Relaxed surfaces of SmBr3 (Cmcm)

Miller indices refer to the conventional cell with roughly a = 4.0 Å, b = 12.7 Å, c = 9.1 Å. A slab's termination, or an adsorbate's site, needn't be the most stable one. Unless it was free, the lattice is the bulk crystal's, which may come from another functional.

A (010) slab (12 Br and 4 Sm atoms), relaxed in r2SCAN+rVV10:
16
Lattice="4.0302 0 0 0 9.1031 0 0 0 26.0875" pbc="T T F"
Br 0 6.827 7.71
Br 2.015 0.608 8.519
Br 2.015 3.943 8.519
Sm 2.015 6.827 9.744
Sm 0 2.276 9.962
Br 0 5.148 11.174
Br 0 8.506 11.174
Br 2.015 2.276 12.004
Br 2.015 6.827 14.084
Br 0 0.597 14.913
Br 0 3.955 14.913
Sm 0 6.827 16.126
Sm 2.015 2.276 16.343
Br 2.015 5.16 17.569
Br 2.015 8.495 17.569
Br 0 2.276 18.378

A (041) slab (24 Br and 8 Sm atoms), relaxed in r2SCAN+rVV10:
32
Lattice="4.0302 0 0 2.0151 19.284 0 0 0 29.5705" pbc="T T F"
Br 2.015 15.31 8.105
Br 2.015 11.885 8.795
Br 4.03 8.893 8.995
Sm 4.03 13.891 9.664
Br 2.015 6.432 10.703
Sm 2.015 9.556 10.913
Br 2.015 14.676 11.59
Br 4.03 11.62 11.727
Br 2.015 3.272 11.788
Br 4.03 0.265 11.996
Sm 4.03 5.316 12.609
Br 4.03 8.444 12.811
Br 4.03 17.12 13.748
Sm 2.015 0.949 13.915
Br 2.015 6 14.534
Br 4.03 3.016 14.689
Br 4.03 13.96 14.881
Br 2.015 10.976 15.037
Sm 2.015 16.026 15.655
Br 2.015 19.139 15.823
Br 4.03 8.531 16.759
Sm 4.03 11.659 16.962
Br 4.03 16.71 17.575
Br 4.03 5.356 17.843
Br 2.015 13.703 17.782
Br 2.015 2.299 17.981
Sm 2.015 7.419 18.657
Br 2.015 10.544 18.868
Sm 4.03 3.084 19.907
Br 4.03 8.082 20.576
Br 2.015 5.09 20.776
Br 2.015 1.666 21.465

A (021) slab (18 Br and 6 Sm atoms), relaxed in r2SCAN+rVV10:
24
Lattice="4.0302 0 0 2.0151 11.1027 0 0 0 31.9909" pbc="T T F"
Br 4.03 2.586 7.757
Br 4.03 5.713 9.443
Sm 2.015 3.605 9.562
Br 2.015 0.524 10.048
Br 4.03 2.983 11.647
Br 4.03 8.842 11.926
Sm 2.015 11.031 12.178
Br 2.015 5.999 12.913
Br 2.015 1.052 13.885
Sm 4.03 7.163 14.593
Br 2.015 9.343 14.799
Br 4.03 4.12 15.267
Br 2.015 6.612 16.724
Br 4.03 1.389 17.192
Sm 2.015 3.569 17.398
Br 4.03 9.68 18.106
Br 4.03 4.733 19.078
Sm 2.015 10.804 19.813
Br 2.015 1.89 20.065
Br 2.015 7.749 20.344
Br 4.03 10.208 21.943
Sm 4.03 7.127 22.429
Br 2.015 5.019 22.548
Br 2.015 8.146 24.234

A (011) slab (24 Br and 8 Sm atoms), relaxed in r2SCAN+rVV10:
32
Lattice="4.0302 0 0 0 15.6359 0 0 0 32.7492" pbc="T T F"
Br 0 5.035 7.71
Br 0 8.533 8.292
Sm 2.015 6.586 9.089
Br 2.015 3.812 10.529
Br 0 6.654 11.267
Br 2.015 9.991 11.404
Br 2.015 13.503 11.893
Sm 0 3.924 12.731
Sm 0 11.584 12.759
Br 2.015 1.763 13.189
Br 2.015 5.525 14
Br 0 8.905 14.296
Br 2.015 11.737 14.924
Br 0 15.019 15.013
Br 0 3.146 15.755
Sm 2.015 1.017 16.245
Sm 2.015 9.056 16.504
Br 0 6.927 16.994
Br 0 10.69 17.736
Br 2.015 13.972 17.826
Br 0 1.167 18.453
Br 2.015 4.548 18.749
Br 2.015 8.31 19.56
Sm 0 6.149 20.018
Sm 0 14.124 19.991
Br 2.015 12.206 20.856
Br 2.015 0.082 21.345
Br 0 3.418 21.483
Br 2.015 6.261 22.221
Sm 2.015 3.487 23.66
Br 0 1.539 24.457
Br 0 5.038 25.039

A (023) slab (30 Br and 10 Sm atoms), relaxed in r2SCAN+rVV10:
40
Lattice="4.0302 0 0 2.0151 21.1306 0 0 0 32.4079" pbc="T T F"
Br 4.03 6.132 7.67
Br 4.03 9.677 7.67
Sm 2.015 7.887 8.776
Br 2.015 15.146 10.359
Br 2.015 11.609 10.495
Br 2.015 5.377 10.647
Br 4.03 8.304 10.914
Sm 4.03 13.417 11.548
Sm 4.03 5.846 12.8
Br 4.03 20.822 13.018
Br 4.03 17.281 13.091
Br 4.03 11.039 13.521
Br 2.015 3.782 13.602
Br 2.015 13.943 13.657
Br 2.015 7.631 13.795
Sm 2.015 19.069 14.179
Sm 2.015 11.561 15.668
Br 4.03 1.724 15.797
Br 4.03 5.563 15.907
Br 2.015 16.66 16.107
Br 4.03 19.573 16.301
Br 4.03 9.539 16.501
Br 4.03 13.378 16.611
Sm 2.015 3.541 16.74
Sm 4.03 17.163 18.229
Br 2.015 7.471 18.613
Br 2.015 1.159 18.751
Br 2.015 11.32 18.806
Br 4.03 4.063 18.887
Br 2.015 18.952 19.317
Br 2.015 15.411 19.39
Sm 4.03 9.256 19.608
Sm 4.03 1.685 20.86
Br 4.03 6.798 21.494
Br 2.015 9.725 21.761
Br 2.015 3.493 21.913
Br 4.03 21.086 22.049
Sm 2.015 7.215 23.632
Br 4.03 5.425 24.738
Br 4.03 8.97 24.738

A (001) slab (12 Br and 4 Sm atoms), relaxed in r2SCAN+rVV10:
16
Lattice="4.0302 0 0 2.0151 6.3564 0 0 0 32.4708" pbc="T T F"
Br 4.03 2.113 7.641
Br 4.03 5.265 9.277
Sm 2.015 3.175 9.452
Br 4.03 1.776 11.121
Br 2.015 4.474 12.256
Br 2.015 1.021 13.997
Sm 4.03 3.062 13.955
Br 2.015 4.493 15.616
Br 4.03 1.864 16.854
Sm 2.015 3.294 18.516
Br 4.03 5.336 18.474
Br 4.03 1.882 20.214
Br 2.015 4.58 21.349
Sm 4.03 3.181 23.019
Br 2.015 1.091 23.194
Br 2.015 4.243 24.83
